Relaxed structures: P-1 CaGe2O5(010) on Cmce P(010)

2 cells of CaGe2O5(010) on 5 of P(010), with [101] along [201]; the film is strained by +1.8% and −0.4% in the plane and −0.4% along its normal. The learned potential PET-MAD placed the film on the substrate, for up to three pairs of terminations. DFT then relaxed up to 6 Å on each side of the interface, with the rest of the substrate held and the rest of the film rigid, and the same atoms of each slab alone.

The strained slab of P-1 CaGe2O5(010) alone (16 Ca, 32 Ge and 80 O atoms), relaxed in r2SCAN+rVV10:
128
Lattice="-6.5743 4.4837 0 -3.2871 -8.9673 0 0 0 33.6" pbc="T T F"
O -4.73 -5.608 6.593
O -6.374 1.117 6.593
Ge -4.684 -6.862 7.746
Ca -5.372 -3.747 7.732
O -7.161 -1.733 7.731
Ge -6.328 -0.136 7.746
O -2.23 0.509 7.731
Ca -7.015 2.978 7.732
O -3.112 -7.532 8.255
O -4.755 -0.806 8.256
O -7.354 -4.091 8.78
O -2.424 -1.849 8.78
O -5.5 -5.875 9.046
O -7.143 0.851 9.046
Ge -8.198 -2.369 9.127
Ge -3.267 -0.127 9.127
O -2.582 -5.229 9.487
O -4.226 1.497 9.487
Ge -7.262 -5.696 9.576
Ge -2.332 -3.455 9.576
O -4.265 -3.463 9.941
O -5.909 3.263 9.941
O -6.762 -1.821 10.492
O -1.832 0.42 10.492
O -9.049 -2.974 10.845
O -4.118 -0.732 10.845
Ca -4.285 -5.79 10.945
Ge -5.084 -2.208 10.885
Ge -0.153 0.033 10.885
Ca -5.929 0.935 10.945
O -6.704 -5.184 11.208
O -1.773 -2.943 11.208
O -5.27 -2.807 12.543
O -0.339 -0.566 12.543
Ge -6.934 -5.921 12.754
O -2.945 -5.165 12.767
Ge -2.003 -3.679 12.754
Ca -7.63 -2.41 12.757
Ca -2.699 -0.168 12.757
O -4.589 1.561 12.767
O -5.298 -6.468 13.177
O -6.941 0.257 13.177
O -7.706 -4.715 13.766
O -2.775 -2.473 13.766
O -2.944 -7.379 13.975
O -4.588 -0.654 13.975
Ge -3.833 -5.813 14.333
Ge -4.654 -2.451 14.332
Ge -5.477 0.912 14.333
Ge -6.298 4.274 14.332
O -4.722 -4.248 14.693
O -6.366 2.477 14.693
O -6.533 -2.429 14.9
O -1.602 -0.187 14.9
O -2.367 -5.159 15.489
O -4.011 1.567 15.489
O -4.72 -6.463 15.898
Ca -6.611 -4.736 15.909
Ca -1.68 -2.494 15.909
Ge -7.306 -1.223 15.912
O -6.364 0.263 15.898
Ge -2.376 1.019 15.912
O -8.963 -4.287 16.101
O -4.032 -2.045 16.101
O -7.531 -1.89 17.517
O -2.6 0.351 17.517
Ca -3.308 -5.926 17.709
O -5.198 -4.197 17.719
Ge -4.255 -2.711 17.706
Ca -4.952 0.8 17.709
O -6.841 2.529 17.719
Ge -5.899 4.015 17.706
O -7.55 -5.5 18.13
O -2.62 -3.259 18.13
O -3.384 -8.23 18.718
O -5.027 -1.505 18.718
O -5.197 -6.411 18.927
O -6.84 0.314 18.927
Ge -6.086 -4.845 19.285
Ge -1.155 -2.604 19.285
Ge -6.907 -1.484 19.285
Ge -1.976 0.758 19.285
O -6.974 -3.28 19.645
O -2.044 -1.038 19.645
O -2.211 -5.945 19.852
O -3.855 0.781 19.852
O -4.62 -4.191 20.442
O -6.263 2.535 20.442
O -6.973 -5.495 20.851
Ge -2.985 -4.739 20.864
Ca -8.863 -3.768 20.861
O -2.042 -3.253 20.851
Ca -3.933 -1.526 20.861
Ge -4.628 1.987 20.864
O -4.641 -7.803 21.053
O -6.285 -1.077 21.053
O -3.215 -5.476 22.409
O -4.858 1.249 22.409
Ca -5.635 -4.853 22.668
Ge -6.476 -1.696 22.712
Ge -1.546 0.546 22.712
Ca -7.279 1.873 22.668
O -7.434 -3.176 22.758
O -2.503 -0.934 22.758
O -9.73 -4.32 23.12
O -4.799 -2.078 23.12
O -5.657 -7.177 23.665
O -7.301 -0.451 23.665
Ge -2.659 -4.945 24.036
Ge -4.303 1.78 24.036
O -7.347 -5.411 24.113
O -2.416 -3.169 24.113
Ge -8.298 -3.783 24.487
Ge -3.368 -1.541 24.487
O -4.42 -4.768 24.564
O -6.064 1.958 24.564
O -2.552 -6.538 24.853
O -4.196 0.187 24.853
O -6.81 -3.103 25.364
O -1.88 -0.862 25.364
Ca -4.554 -6.916 25.862
O -9.338 -4.43 25.883
Ge -5.239 -3.789 25.865
O -4.407 -2.189 25.883
Ca -6.198 -0.19 25.862
Ge -6.883 2.937 25.865
O -5.212 -5.063 27.002
O -6.856 1.663 27.002
